Relaxed structures from a DFT study of a free-standing 0.46 nm diameter [100] nanowire of NiAl (Pm-3m); 4 atoms per repeat

They can include metastable forms, forms that only their symmetry keeps from distorting, and reference structures, such as a clean host or a free molecule. Many lattices were held, and may come from another functional.

A wire (2 Al and 2 Ni atoms), relaxed in PBEsol:
4
Lattice="2.8616 0 0 0 13.9 0 0 -6.95 12.0378" pbc="T F F"
Ni 0 3.475 4.601
Al 1.431 2.188 6.019
Al 1.431 4.762 6.019
Ni 0 3.475 7.437

A wire (2 Al and 2 Ni atoms, net moment 0.1 μB), relaxed in r2SCAN:
4
Lattice="2.8616 0 0 0 13.9 0 0 -6.95 12.0378" pbc="T F F"
Ni 0 3.476 4.594
Al 1.431 2.194 6.019
Al 1.431 4.756 6.019
Ni 0 3.474 7.444
